Relaxed point defects in Zn2ScSbO6 (R3)

Each is one defect in a periodic cell, named by the atoms that it adds and removes. Nearby atoms may have rearranged, and its site needn't be the most stable one. Unless it was free, the lattice is the bulk crystal's, which may come from another functional.

One O vacancy (O47Sb8Sc8Zn16, charge +1, atomic moments summing to 0.7 μB), loosely relaxed in r2SCAN:
79
Lattice="-5.2301 -9.0588 0 -10.4602 0 0 -5.2301 -3.0196 -9.359" pbc="T T T"
Sb -18.289 -10.574 -8.877
Sb -15.717 -6.025 -8.878
Sb -13.074 -10.559 -8.834
Sb -10.465 -6.04 -8.847
O -8.515 -9.012 -7.886
O -8.766 -6.199 -7.857
O -14.017 -6.102 -7.853
O -5.969 -4.479 -7.874
O -14.077 -2.877 -7.875
O -16.608 -10.732 -7.85
O -11.409 -10.652 -7.781
O -13.783 -9.019 -7.807
O -16.646 -7.414 -7.839
O -11.448 -7.443 -7.83
O -11.169 -4.504 -7.834
O -8.817 -2.903 -7.846
Zn -10.375 -9.031 -7.292
Zn -15.704 -9.068 -7.247
Zn -7.858 -4.538 -7.227
Zn -13.061 -4.436 -7.208
Sc -13.176 -7.398 -6.585
Sc -7.832 -7.547 -6.459
Sc -5.254 -3.031 -6.452
Sc -10.436 -3.019 -6.443
O -9.727 -10.43 -5.494
O -17.217 -9.019 -5.474
O -9.707 -7.764 -5.533
O -7.098 -5.905 -5.454
O -12.26 -3.218 -5.466
O -14.903 -10.432 -5.434
O -14.832 -7.731 -5.431
O -12.348 -5.92 -5.435
O -14.627 -4.478 -5.448
O -9.395 -4.499 -5.438
O -7.035 -3.204 -5.42
Zn -18.302 -10.57 -4.827
Zn -10.468 -6.058 -4.821
Zn -15.682 -6.037 -4.792
Zn -7.889 -1.621 -4.606
Sb -15.675 -9.062 -4.195
Sb -10.48 -9.087 -4.182
Sb -7.845 -4.565 -4.176
Sb -13.075 -4.531 -4.182
O -13.948 -9.224 -3.212
O -8.789 -9.213 -3.197
O -11.188 -7.495 -3.189
O -5.94 -7.538 -3.176
O -8.816 -5.959 -3.177
O -14.055 -5.913 -3.167
O -11.383 -4.678 -3.177
O -6.16 -4.706 -3.161
O -3.327 -2.984 -3.178
O -6.236 -1.464 -3.162
O -11.438 -1.384 -3.188
O -8.565 -3.031 -3.139
Zn -13.074 -7.538 -2.559
Zn -10.48 -3.017 -2.566
Zn -7.837 -7.573 -2.526
Zn -5.211 -3.067 -2.534
Sc -5.224 -6.059 -1.774
Sc -10.458 -6.038 -1.773
Sc -2.624 -1.507 -1.771
Sc -7.846 -1.518 -1.71
O -12.319 -8.929 -0.763
O -7.112 -8.907 -0.754
O -14.617 -7.512 -0.779
O -12.252 -6.234 -0.782
O -7.018 -6.242 -0.76
O -4.519 -4.392 -0.764
O -12.029 -2.983 -0.784
O -9.67 -1.699 -0.792
O -4.42 -1.707 -0.77
O -9.394 -7.486 -0.745
O -9.726 -4.392 -0.746
O -6.8 -2.972 -0.729
Zn -7.841 -4.552 -0.248
Zn -13.09 -4.541 -0.157
Zn -15.69 -9.055 -0.141
Zn -10.438 -9.06 -0.121

One Sc vacancy (O48Sb8Sc7Zn16, charge -3), loosely relaxed in r2SCAN:
79
Lattice="-5.2301 -9.0588 0 -10.4602 0 0 -5.2301 -3.0196 -9.359" pbc="T T T"
Zn -5.23 -3.023 -9.062
Sb -18.293 -10.559 -8.893
Sb -13.093 -10.565 -8.893
Sb -15.685 -6.061 -8.895
Sb -10.458 -6.04 -8.825
O -16.595 -10.717 -7.875
O -11.467 -10.709 -7.905
O -13.803 -9.019 -7.87
O -8.546 -8.998 -7.883
O -16.67 -7.45 -7.875
O -13.976 -6.22 -7.884
O -5.914 -4.583 -7.909
O -8.853 -2.908 -7.883
O -13.998 -2.836 -7.906
O -11.372 -7.489 -7.832
O -8.746 -6.11 -7.834
O -11.256 -4.525 -7.833
Zn -15.691 -9.061 -7.23
Zn -10.407 -9.309 -7.139
Zn -13.317 -4.453 -7.137
Zn -7.651 -4.363 -7.137
Sc -13.033 -7.532 -6.471
Sc -7.882 -7.523 -6.471
Sc -10.465 -3.067 -6.471
O -14.951 -10.43 -5.472
O -9.707 -10.3 -5.462
O -17.247 -9.012 -5.47
O -14.869 -7.732 -5.467
O -14.526 -4.56 -5.461
O -7.148 -3.258 -5.46
O -12.024 -8.967 -5.415
O -9.594 -7.673 -5.377
O -12.306 -5.968 -5.383
O -7.141 -5.928 -5.42
O -9.478 -4.474 -5.377
O -12.214 -3.219 -5.415
Zn -18.357 -10.613 -4.936
Zn -13.01 -10.59 -4.942
Zn -15.705 -5.973 -4.941
Zn -10.461 -6.04 -4.788
Sb -15.69 -9.061 -4.211
Sb -10.436 -9.057 -4.178
Sb -13.086 -4.554 -4.178
Sb -7.861 -4.514 -4.178
O -14.003 -9.224 -3.201
O -11.174 -7.533 -3.15
O -5.934 -7.521 -3.198
O -11.396 -4.681 -3.152
O -6.153 -4.686 -3.175
O -3.329 -2.991 -3.17
O -11.44 -1.383 -3.198
O -6.206 -1.392 -3.171
O -8.778 -9.182 -3.102
O -14.016 -5.927 -3.098
O -8.808 -5.915 -3.148
O -8.583 -3.019 -3.099
Zn -13.084 -7.586 -2.555
Zn -7.813 -7.545 -2.552
Zn -10.487 -3.003 -2.557
Zn -5.231 -3.025 -2.598
Sc -5.217 -6.062 -1.776
Sc -10.459 -6.041 -1.784
Sc -7.869 -1.514 -1.776
Sc -2.605 -1.491 -1.774
O -12.311 -8.888 -0.837
O -7.111 -8.921 -0.777
O -14.631 -7.498 -0.773
O -9.431 -7.494 -0.762
O -12.233 -6.206 -0.762
O -7.066 -6.218 -0.832
O -9.71 -4.424 -0.763
O -4.499 -4.384 -0.757
O -11.998 -3.016 -0.839
O -6.774 -2.968 -0.756
O -9.635 -1.699 -0.773
O -4.41 -1.705 -0.754
Zn -10.463 -9.076 -0.126
Zn -13.088 -4.523 -0.128
Zn -7.826 -4.523 -0.124

One Sb vacancy (O48Sb7Sc8Zn16, charge -5), loosely relaxed in r2SCAN:
79
Lattice="-5.2301 -9.0588 0 -10.4602 0 0 -5.2301 -3.0196 -9.359" pbc="T T T"
Sb -13.124 -10.578 -8.876
Sb -18.285 -10.523 -8.874
Sb -15.66 -6.08 -8.876
O -11.398 -10.736 -7.876
O -5.928 -4.509 -7.873
O -14.052 -2.88 -7.872
O -16.659 -10.636 -7.798
O -13.837 -9.115 -7.796
O -8.577 -9.062 -7.813
O -11.613 -7.583 -7.814
O -16.568 -7.429 -7.795
O -8.548 -6.272 -7.816
O -14.015 -6.161 -7.817
O -11.218 -4.266 -7.816
O -8.783 -2.904 -7.817
Zn -10.47 -8.993 -7.398
Zn -13.01 -4.555 -7.397
Zn -7.9 -4.578 -7.392
Zn -15.689 -9.059 -7.18
Sc -13.021 -7.565 -6.49
Sc -7.861 -7.496 -6.489
Sc -10.499 -3.06 -6.489
Sc -5.231 -3.022 -6.462
O -14.942 -10.417 -5.454
O -9.741 -10.436 -5.466
O -17.239 -9.027 -5.455
O -14.887 -7.734 -5.452
O -14.631 -4.466 -5.462
O -7.01 -3.214 -5.457
O -12.061 -9.01 -5.368
O -9.666 -7.741 -5.437
O -12.331 -5.873 -5.444
O -7.083 -5.937 -5.368
O -9.381 -4.503 -5.441
O -12.232 -3.166 -5.366
Zn -18.326 -10.554 -4.81
Zn -13.08 -10.59 -4.803
Zn -15.668 -6.033 -4.804
Zn -10.462 -6.04 -4.827
Sb -15.693 -9.062 -4.21
Sb -10.468 -9.075 -4.187
Sb -13.084 -4.516 -4.187
Sb -7.829 -4.53 -4.184
O -8.713 -9.178 -3.266
O -14.047 -5.987 -3.264
O -8.621 -2.961 -3.262
O -14.025 -9.169 -3.181
O -5.966 -7.563 -3.179
O -11.154 -7.508 -3.159
O -8.838 -5.911 -3.158
O -11.383 -4.707 -3.163
O -6.174 -4.682 -3.172
O -3.321 -3.009 -3.176
O -11.388 -1.39 -3.179
O -6.201 -1.372 -3.177
Zn -13.051 -7.556 -2.543
Zn -7.85 -7.533 -2.541
Zn -10.48 -3.039 -2.543
Zn -5.233 -3.024 -1.94
Sc -5.238 -6.045 -1.803
Sc -7.846 -1.503 -1.804
Sc -2.608 -1.518 -1.806
Sc -10.459 -6.041 -1.701
O -4.275 -1.602 -0.954
O -4.479 -4.561 -0.945
O -6.939 -2.898 -0.942
O -7.101 -8.915 -0.77
O -12.341 -8.845 -0.809
O -14.627 -7.51 -0.765
O -7.087 -6.265 -0.804
O -11.951 -3.006 -0.805
O -9.65 -1.693 -0.766
O -9.468 -7.56 -0.736
O -12.27 -6.134 -0.732
O -9.639 -4.421 -0.736
Zn -15.69 -9.059 -0.108
Zn -7.531 -4.432 -0.053
Zn -2.855 -4.311 -0.055
Zn -5.302 -0.324 -0.057

One Sb vacancy (O48Sb7Sc8Zn16, charge -4, atomic moments summing to 0.9 μB), loosely relaxed in r2SCAN:
79
Lattice="-5.2301 -9.0588 0 -10.4602 0 0 -5.2301 -3.0196 -9.359" pbc="T T T"
Sb -13.123 -10.576 -8.873
Sb -18.286 -10.525 -8.875
Sb -15.663 -6.083 -8.874
O -11.398 -10.732 -7.873
O -5.922 -4.51 -7.87
O -14.051 -2.878 -7.869
O -16.65 -10.67 -7.8
O -13.831 -9.113 -7.786
O -8.577 -9.055 -7.82
O -11.615 -7.59 -7.822
O -16.578 -7.434 -7.797
O -8.556 -6.262 -7.826
O -14.011 -6.168 -7.818
O -11.248 -4.26 -7.838
O -8.799 -2.913 -7.826
Zn -10.469 -9.004 -7.385
Zn -7.883 -4.575 -7.394
Zn -13.047 -4.547 -7.375
Zn -15.694 -9.065 -7.186
Sc -13.044 -7.56 -6.462
Sc -7.861 -7.496 -6.478
Sc -5.237 -3.021 -6.457
Sc -10.471 -3.043 -6.444
O -14.94 -10.421 -5.451
O -9.74 -10.432 -5.47
O -17.235 -9.032 -5.465
O -14.893 -7.736 -5.454
O -12.324 -5.871 -5.453
O -14.624 -4.467 -5.468
O -7.019 -3.215 -5.462
O -12.057 -9.007 -5.37
O -9.666 -7.738 -5.44
O -7.086 -5.935 -5.368
O -9.39 -4.501 -5.44
O -12.229 -3.17 -5.377
Zn -18.327 -10.557 -4.818
Zn -13.072 -10.589 -4.802
Zn -15.668 -6.029 -4.806
Zn -10.461 -6.043 -4.804
Sb -15.695 -9.06 -4.206
Sb -10.464 -9.073 -4.185
Sb -13.083 -4.519 -4.185
Sb -7.828 -4.529 -4.181
O -8.71 -9.183 -3.263
O -14.05 -5.987 -3.264
O -8.616 -2.962 -3.255
O -14.022 -9.17 -3.182
O -5.971 -7.561 -3.177
O -11.153 -7.512 -3.155
O -8.837 -5.907 -3.156
O -11.386 -4.708 -3.16
O -6.164 -4.675 -3.173
O -3.329 -3.006 -3.18
O -11.387 -1.396 -3.182
O -6.195 -1.383 -3.178
Zn -13.052 -7.552 -2.545
Zn -7.856 -7.533 -2.54
Zn -10.474 -3.045 -2.538
Zn -5.231 -3.021 -1.995
Sc -5.241 -6.047 -1.807
Sc -7.853 -1.495 -1.806
Sc -2.591 -1.52 -1.811
Sc -10.458 -6.04 -1.698
O -4.483 -4.533 -0.957
O -4.292 -1.61 -0.971
O -6.915 -2.898 -0.949
O -12.334 -8.857 -0.798
O -7.106 -8.918 -0.764
O -14.625 -7.506 -0.765
O -7.084 -6.257 -0.795
O -11.955 -3.007 -0.803
O -9.646 -1.694 -0.761
O -9.466 -7.563 -0.732
O -12.273 -6.136 -0.729
O -9.633 -4.419 -0.734
Zn -15.69 -9.059 -0.111
Zn -7.538 -4.421 -0.057
Zn -2.852 -4.325 -0.054
Zn -5.283 -0.312 -0.067

One interstitial O atom (O49Sb8Sc8Zn16, charge -2), loosely relaxed in r2SCAN:
81
Lattice="-5.2301 -9.0588 0 -10.4602 0 0 -5.2301 -3.0196 -9.359" pbc="T T T"
Sb -18.294 -10.586 -8.89
Sb -13.038 -10.577 -8.82
Sb -15.727 -6.087 -8.836
Sb -10.477 -5.998 -8.772
O -16.602 -10.774 -7.877
O -8.559 -9.059 -7.863
O -8.742 -6.244 -7.884
O -14.012 -2.944 -7.894
O -11.338 -10.731 -7.822
O -13.752 -9.041 -7.824
O -16.655 -7.49 -7.805
O -11.391 -7.454 -7.789
O -5.967 -4.533 -7.823
O -8.758 -2.873 -7.756
O -14.162 -6.213 -7.665
Zn -13.008 -4.621 -7.702
O -11.032 -4.512 -7.6
Zn -15.655 -9.117 -7.251
Zn -10.436 -9.071 -7.214
Zn -7.862 -4.567 -7.097
Sc -5.173 -3.047 -6.463
Sc -7.838 -7.568 -6.434
Sc -13.063 -7.537 -6.449
Sc -10.42 -3.034 -6.342
O -15.002 -10.275 -5.559
O -7.18 -5.884 -5.516
O -14.505 -4.449 -5.502
O -9.69 -10.444 -5.435
O -17.278 -8.978 -5.381
O -12.024 -9.034 -5.405
O -9.635 -7.777 -5.427
O -12.259 -5.975 -5.371
O -9.292 -4.495 -5.422
O -14.844 -7.681 -5.347
O -12.147 -3.172 -5.296
O -6.917 -3.187 -5.347
Zn -15.708 -5.98 -5.164
Zn -13.138 -10.574 -4.893
Zn -10.359 -6.029 -4.804
Zn -18.286 -10.581 -4.746
Sb -10.458 -9.094 -4.162
Sb -13.024 -4.576 -4.193
Sb -15.702 -9.033 -4.15
Sb -7.754 -4.448 -4.01
O -5.831 -5.001 -3.552
O -8.875 -2.774 -3.522
O -14.013 -9.231 -3.15
O -8.782 -9.231 -3.126
O -11.118 -7.552 -3.128
O -8.792 -5.918 -3.149
O -11.346 -4.699 -3.135
O -3.325 -3.042 -3.139
O -11.495 -1.353 -3.143
O -6.138 -1.422 -3.131
O -5.979 -7.642 -3.022
O -13.88 -5.932 -3.044
Zn -5.245 -3.203 -2.682
Zn -13.02 -7.64 -2.562
Zn -10.559 -2.986 -2.565
Zn -7.869 -7.57 -2.501
O -7.195 -3.708 -2.175
Sc -5.196 -6.075 -1.883
Sc -7.84 -1.726 -1.865
Sc -10.462 -6.034 -1.757
Sc -2.677 -1.533 -1.73
O -12.347 -8.908 -0.827
O -14.632 -7.498 -0.756
O -4.638 -4.315 -0.802
O -9.676 -1.763 -0.767
O -7.123 -8.979 -0.695
O -9.361 -7.496 -0.741
O -6.973 -6.276 -0.749
O -12.226 -6.194 -0.707
O -9.719 -4.427 -0.711
O -12.05 -3.02 -0.747
O -4.444 -1.656 -0.67
Zn -7.758 -4.498 -0.388
Zn -15.672 -9.086 -0.21
Zn -10.482 -9.013 -0.126
Zn -2.726 -4.549 -0.149
O -7.054 -2.592 -0.094

One interstitial O atom (O49Sb8Sc8Zn16, charge -1, atomic moments summing to 0.9 μB), loosely relaxed in r2SCAN:
81
Lattice="-5.2301 -9.0588 0 -10.4602 0 0 -5.2301 -3.0196 -9.359" pbc="T T T"
Sb -18.286 -10.581 -8.871
Sb -13.041 -10.56 -8.823
Sb -15.725 -6.082 -8.824
Sb -10.461 -6.014 -8.78
O -16.593 -10.748 -7.857
O -8.564 -9.05 -7.868
O -8.725 -6.25 -7.895
O -13.999 -2.943 -7.869
O -11.344 -10.739 -7.829
O -13.757 -9.041 -7.812
O -16.659 -7.48 -7.81
O -11.367 -7.45 -7.774
O -5.969 -4.516 -7.836
O -8.768 -2.877 -7.781
O -14.138 -6.205 -7.683
Zn -12.999 -4.624 -7.744
O -11.04 -4.508 -7.643
Zn -15.653 -9.093 -7.213
Zn -10.44 -9.086 -7.203
Zn -7.864 -4.567 -7.162
Sc -13.048 -7.531 -6.456
Sc -5.168 -3.055 -6.453
Sc -7.833 -7.587 -6.442
Sc -10.441 -3.026 -6.368
O -14.959 -10.347 -5.483
O -7.137 -5.901 -5.514
O -14.55 -4.456 -5.454
O -9.692 -10.443 -5.437
O -17.238 -9.007 -5.413
O -12.003 -9.024 -5.409
O -9.614 -7.77 -5.413
O -14.845 -7.717 -5.372
O -12.271 -5.967 -5.377
O -9.3 -4.503 -5.445
O -12.157 -3.175 -5.312
O -6.934 -3.193 -5.341
Zn -15.68 -6.009 -5.049
Zn -13.087 -10.563 -4.883
Zn -18.281 -10.579 -4.752
Zn -10.385 -6.039 -4.808
Sb -10.447 -9.091 -4.16
Sb -13.026 -4.567 -4.198
Sb -15.687 -9.05 -4.143
Sb -7.766 -4.533 -4.108
O -5.891 -4.949 -3.454
O -8.884 -2.802 -3.463
O -8.795 -5.941 -3.169
O -13.994 -9.214 -3.135
O -8.768 -9.238 -3.14
O -11.124 -7.565 -3.121
O -5.968 -7.613 -3.066
O -13.916 -5.93 -3.075
O -11.35 -4.712 -3.142
O -3.308 -3.033 -3.14
O -11.472 -1.358 -3.13
O -6.147 -1.436 -3.133
Zn -5.232 -3.18 -2.711
Zn -13.02 -7.602 -2.56
Zn -7.857 -7.582 -2.502
Zn -10.599 -3.011 -2.495
O -7.438 -3.64 -2.28
Sc -5.179 -6.105 -1.848
Sc -10.461 -6.047 -1.76
Sc -7.841 -1.607 -1.816
Sc -2.674 -1.52 -1.73
O -12.321 -8.921 -0.779
O -6.978 -6.236 -0.751
O -4.653 -4.304 -0.837
O -12.039 -3.008 -0.754
O -7.118 -8.944 -0.719
O -14.622 -7.516 -0.744
O -9.356 -7.487 -0.747
O -12.246 -6.207 -0.73
O -9.744 -4.423 -0.716
O -9.657 -1.747 -0.739
O -4.43 -1.663 -0.675
Zn -7.799 -4.497 -0.385
Zn -15.686 -9.083 -0.163
Zn -2.715 -4.545 -0.164
O -7.016 -2.656 -0.166
Zn -10.444 -9.017 -0.09

One interstitial Zn atom (O48Sb8Sc8Zn17, charge +2), loosely relaxed in r2SCAN:
81
Lattice="-5.2301 -9.0588 0 -10.4602 0 0 -5.2301 -3.0196 -9.359" pbc="T T T"
Sb -18.306 -10.572 -9.054
Sb -13.075 -10.549 -8.806
Sb -15.671 -6.053 -8.808
Sb -10.476 -6.049 -8.808
O -16.71 -10.678 -7.797
O -11.36 -10.721 -7.82
O -8.554 -9.14 -7.796
O -13.764 -9.019 -7.799
O -16.671 -7.456 -7.82
O -11.461 -7.411 -7.805
O -13.998 -6.228 -7.807
O -8.768 -6.2 -7.813
O -11.191 -4.483 -7.816
O -5.938 -4.502 -7.809
O -8.825 -2.896 -7.807
O -13.96 -2.844 -7.794
Zn -10.5 -9.021 -7.256
Zn -13.094 -4.586 -7.253
Zn -15.64 -9.056 -7.24
Zn -7.844 -4.532 -7.18
Zn -18.312 -10.573 -6.434
Sc -13.076 -7.552 -6.4
Sc -7.827 -7.489 -6.407
Sc -10.414 -3.068 -6.401
Sc -5.292 -3.041 -6.405
O -14.996 -10.422 -5.434
O -11.973 -9.043 -5.448
O -14.912 -7.751 -5.439
O -9.621 -7.783 -5.437
O -12.334 -5.856 -5.442
O -7.09 -5.881 -5.417
O -9.394 -4.515 -5.414
O -14.6 -4.449 -5.438
O -7.055 -3.204 -5.416
O -9.617 -10.5 -5.346
O -17.348 -9.07 -5.347
O -12.249 -3.082 -5.342
Zn -13.097 -10.559 -4.795
Zn -10.463 -6.075 -4.792
Zn -15.669 -6.023 -4.786
Sb -15.698 -9.059 -4.153
Sb -10.448 -9.074 -4.158
Sb -13.071 -4.517 -4.154
Sb -7.846 -4.532 -4.138
Zn -2.598 -1.506 -4.133
O -13.979 -9.224 -3.196
O -11.165 -7.503 -3.198
O -5.956 -7.523 -3.159
O -14.071 -5.925 -3.195
O -11.381 -4.675 -3.163
O -6.2 -1.4 -3.167
O -8.81 -5.933 -3.143
O -6.146 -4.668 -3.148
O -8.574 -2.994 -3.144
O -8.817 -9.201 -3.018
O -3.315 -3.041 -3.017
O -11.39 -1.352 -3.014
Zn -13.069 -7.548 -2.737
Zn -7.829 -7.54 -2.488
Zn -10.457 -3.051 -2.494
Zn -5.251 -3.01 -2.494
Sc -10.437 -6.038 -1.765
Sc -5.245 -6.024 -1.763
Sc -7.85 -1.531 -1.764
Sc -2.619 -1.51 -1.515
O -12.279 -8.925 -0.817
O -14.666 -7.547 -0.813
O -12.281 -6.177 -0.819
O -7.118 -8.896 -0.694
O -9.425 -7.473 -0.676
O -7.032 -6.232 -0.739
O -9.727 -4.38 -0.746
O -4.499 -4.423 -0.681
O -11.987 -2.971 -0.694
O -6.771 -2.974 -0.744
O -9.598 -1.686 -0.671
O -4.424 -1.711 -0.687
Zn -15.71 -9.074 -0.106
Zn -10.439 -9.065 -0.09
Zn -13.071 -4.505 -0.11
Zn -7.847 -4.528 -0.135

One interstitial Sc atom (O48Sb8Sc9Zn16, charge +3), loosely relaxed in r2SCAN:
81
Lattice="-5.2301 -9.0588 0 -10.4602 0 0 -5.2301 -3.0196 -9.359" pbc="T T T"
Sb -13.102 -10.532 -8.852
Sb -15.717 -6.079 -8.855
Sb -18.265 -10.572 -8.85
Sb -10.463 -6.041 -8.564
O -11.385 -10.639 -7.894
O -6.026 -4.546 -7.891
O -13.978 -2.948 -7.888
O -16.596 -10.723 -7.819
O -8.537 -9.066 -7.799
O -13.803 -9.011 -7.82
O -16.678 -7.45 -7.821
O -14.044 -6.2 -7.805
O -8.807 -2.862 -7.802
O -11.463 -7.452 -7.721
O -8.738 -6.206 -7.727
O -11.181 -4.469 -7.721
Zn -15.693 -9.062 -7.198
Zn -10.422 -9.049 -7.183
Zn -13.086 -4.579 -7.185
Zn -7.884 -4.504 -7.183
Sc -5.234 -3.029 -6.883
Sc -13.107 -7.586 -6.378
Sc -7.803 -7.556 -6.379
Sc -10.482 -2.977 -6.378
O -9.767 -10.493 -5.423
O -14.969 -10.414 -5.393
O -17.223 -9.001 -5.392
O -14.873 -7.751 -5.384
O -9.653 -7.761 -5.435
O -12.362 -5.87 -5.443
O -7.068 -5.9 -5.354
O -9.367 -4.474 -5.44
O -14.673 -4.404 -5.413
O -6.938 -3.208 -5.411
O -12.04 -9.046 -5.35
O -12.275 -3.164 -5.344
Zn -13.123 -10.595 -4.837
Zn -18.303 -10.511 -4.84
Zn -15.65 -6.064 -4.831
Zn -10.462 -6.035 -4.79
Zn -5.223 -3.006 -4.376
Sb -15.689 -9.058 -4.125
Sb -10.467 -9.029 -4.145
Sb -13.05 -4.537 -4.144
Sb -7.865 -4.548 -4.144
O -8.766 -9.252 -3.173
O -14.088 -5.896 -3.165
O -11.373 -4.682 -3.153
O -8.522 -2.967 -3.167
O -14.004 -9.192 -3.097
O -11.182 -7.511 -3.148
O -5.956 -7.531 -3.099
O -8.826 -5.928 -3.15
O -6.126 -4.536 -3.105
O -3.481 -3.04 -3.106
O -6.087 -1.49 -3.105
O -11.417 -1.391 -3.096
Zn -7.878 -7.567 -2.537
Zn -13.074 -7.508 -2.536
Zn -10.426 -3.04 -2.539
Sc -5.237 -3.025 -1.942
Sc -5.25 -6.107 -1.723
Sc -10.463 -6.04 -1.731
Sc -7.898 -1.46 -1.725
Sc -2.552 -1.495 -1.729
O -7.133 -8.887 -0.767
O -14.596 -7.505 -0.763
O -9.4 -7.516 -0.763
O -12.272 -6.225 -0.76
O -9.715 -4.378 -0.767
O -12.045 -3.013 -0.753
O -9.663 -1.726 -0.761
O -12.295 -8.925 -0.749
O -7.048 -6.183 -0.748
O -4.556 -4.419 -0.588
O -6.782 -2.904 -0.586
O -4.361 -1.738 -0.589
Zn -15.698 -9.059 -0.49
Zn -10.44 -9.048 -0.045
Zn -13.078 -4.56 -0.044
Zn -7.872 -4.514 -0.043

One interstitial Sb atom (O48Sb9Sc8Zn16, charge +5), loosely relaxed in r2SCAN:
81
Lattice="-5.2301 -9.0588 0 -10.4602 0 0 -5.2301 -3.0196 -9.359" pbc="T T T"
Sb -18.303 -10.57 -9.145
Sb -13.041 -10.539 -8.783
Sb -15.676 -6.086 -8.782
Sb -10.506 -6.03 -8.784
O -16.699 -10.673 -7.851
O -8.56 -9.128 -7.853
O -13.964 -2.853 -7.853
O -11.324 -10.718 -7.794
O -13.741 -9.016 -7.794
O -16.685 -7.483 -7.787
O -11.47 -7.399 -7.794
O -14.003 -6.24 -7.798
O -8.781 -6.187 -7.813
O -11.206 -4.454 -7.793
O -5.944 -4.52 -7.806
O -8.807 -2.894 -7.81
Zn -15.611 -9.063 -7.338
Zn -10.497 -8.996 -7.337
Zn -13.11 -4.598 -7.333
Zn -7.846 -4.534 -7.114
Zn -18.31 -10.569 -6.627
Sc -13.075 -7.551 -6.404
Sc -7.856 -7.454 -6.433
Sc -10.372 -3.059 -6.434
Sc -5.307 -3.08 -6.432
O -11.99 -9.093 -5.472
O -14.949 -7.711 -5.464
O -12.275 -5.846 -5.468
O -15.052 -10.381 -5.443
O -9.624 -7.844 -5.43
O -7.102 -5.882 -5.423
O -9.385 -4.496 -5.424
O -14.537 -4.421 -5.441
O -7.044 -3.21 -5.422
O -9.482 -10.543 -5.242
O -17.46 -9.161 -5.241
O -12.276 -2.947 -5.24
Zn -13.136 -10.595 -4.814
Zn -10.402 -6.079 -4.808
Zn -15.682 -5.971 -4.813
Sb -15.632 -8.993 -4.155
Sb -10.546 -9.047 -4.156
Sb -13.043 -4.616 -4.157
Sb -7.844 -4.53 -4.13
Sb -2.612 -1.513 -4.109
O -13.963 -9.234 -3.206
O -11.176 -7.484 -3.201
O -5.983 -7.535 -3.166
O -14.083 -5.941 -3.202
O -8.818 -5.945 -3.165
O -6.13 -4.67 -3.169
O -11.373 -4.647 -3.17
O -8.583 -2.98 -3.166
O -6.176 -1.419 -3.168
O -8.793 -9.264 -3.01
O -3.271 -2.989 -3.01
O -11.465 -1.345 -3.011
Zn -13.078 -7.554 -2.704
Zn -7.82 -7.495 -2.41
Zn -10.424 -3.076 -2.406
Zn -5.295 -3.029 -2.406
Sc -10.422 -6.035 -1.763
Sc -5.255 -6.011 -1.765
Sc -7.859 -1.549 -1.765
Sc -2.615 -1.513 -1.228
O -12.265 -8.923 -0.875
O -14.664 -7.563 -0.876
O -12.288 -6.161 -0.869
O -7.067 -8.869 -0.674
O -9.369 -7.486 -0.71
O -7.01 -6.225 -0.723
O -9.728 -4.405 -0.725
O -4.522 -4.373 -0.714
O -11.985 -3.034 -0.674
O -6.794 -2.963 -0.726
O -9.642 -1.732 -0.71
O -4.477 -1.692 -0.675
Zn -15.663 -9.088 -0.103
Zn -10.444 -9.027 -0.105
Zn -13.112 -4.533 -0.104
Zn -7.845 -4.532 -0.138

One interstitial Sb atom (O48Sb9Sc8Zn16, charge +3), loosely relaxed in r2SCAN:
81
Lattice="-5.2301 -9.0588 0 -10.4602 0 0 -5.2301 -3.0196 -9.359" pbc="T T T"
Sb -10.443 -6.083 -8.995
Sb -18.279 -10.632 -8.868
Sb -13.072 -10.622 -8.87
Sb -15.671 -6.086 -8.852
Zn -10.404 -3.073 -8.879
O -11.491 -7.449 -8.008
O -8.753 -6.297 -7.989
O -11.347 -10.778 -7.902
O -13.796 -9.09 -7.891
O -16.644 -7.49 -7.879
O -14.015 -2.978 -7.853
O -8.576 -9.135 -7.849
O -14.034 -6.145 -7.779
O -11.069 -4.612 -7.794
O -5.976 -4.551 -7.85
O -16.637 -10.777 -7.747
O -8.726 -2.922 -7.718
Zn -10.501 -9.043 -7.551
Zn -15.667 -9.099 -7.257
Zn -7.885 -4.685 -7.295
Zn -12.963 -4.565 -7.331
Sc -13.103 -7.588 -6.553
Sc -5.217 -3.083 -6.575
Sc -7.802 -7.617 -6.542
Sc -10.449 -3.045 -6.27
O -11.977 -9.09 -5.65
O -9.643 -7.719 -5.61
O -14.873 -7.787 -5.493
O -12.35 -5.993 -5.469
O -7.141 -5.898 -5.542
O -9.357 -4.525 -5.482
O -12.296 -3.349 -5.521
O -14.925 -10.461 -5.433
O -17.253 -9.056 -5.446
O -9.697 -10.649 -5.267
O -14.794 -4.388 -5.11
O -6.805 -3.189 -5.119
Zn -15.742 -6.144 -4.878
Zn -10.449 -6.063 -4.856
Zn -12.979 -1.604 -4.851
Zn -13.072 -10.553 -4.827
Sb -10.449 -9.022 -4.45
Sb -15.678 -9.091 -4.203
Sb -12.998 -4.657 -4.186
Sb -7.902 -4.633 -4.18
Sb -5.218 -3.143 -3.329
O -13.99 -9.252 -3.205
O -8.883 -9.185 -3.154
O -11.147 -7.586 -3.205
O -5.908 -7.57 -3.205
O -8.86 -6.043 -3.214
O -11.291 -4.764 -3.228
O -3.055 -3.056 -3.166
O -11.426 -1.424 -3.21
O -6.279 -1.136 -3.204
O -14.004 -5.972 -3.139
O -6.27 -4.968 -3.143
O -8.577 -3.085 -3.146
Zn -13.072 -7.606 -2.622
Zn -7.769 -7.583 -2.606
Zn -10.484 -3.06 -2.542
Zn -10.462 -9.086 -1.813
Sc -5.185 -6.151 -1.759
Sc -7.928 -1.564 -1.77
Sc -2.532 -1.576 -1.759
Sc -10.431 -6.024 -1.748
O -7.128 -8.957 -0.79
O -14.572 -7.607 -0.788
O -12.223 -6.297 -0.76
O -7.045 -6.327 -0.811
O -4.483 -4.451 -0.849
O -11.957 -3.041 -0.8
O -6.795 -2.951 -0.816
O -9.664 -1.729 -0.759
O -4.371 -1.605 -0.752
O -12.23 -9.017 -0.716
O -9.495 -7.614 -0.699
O -9.669 -4.427 -0.744
Zn -7.774 -4.577 -0.259
Zn -15.708 -9.098 -0.189
Zn -13.068 -4.58 -0.216
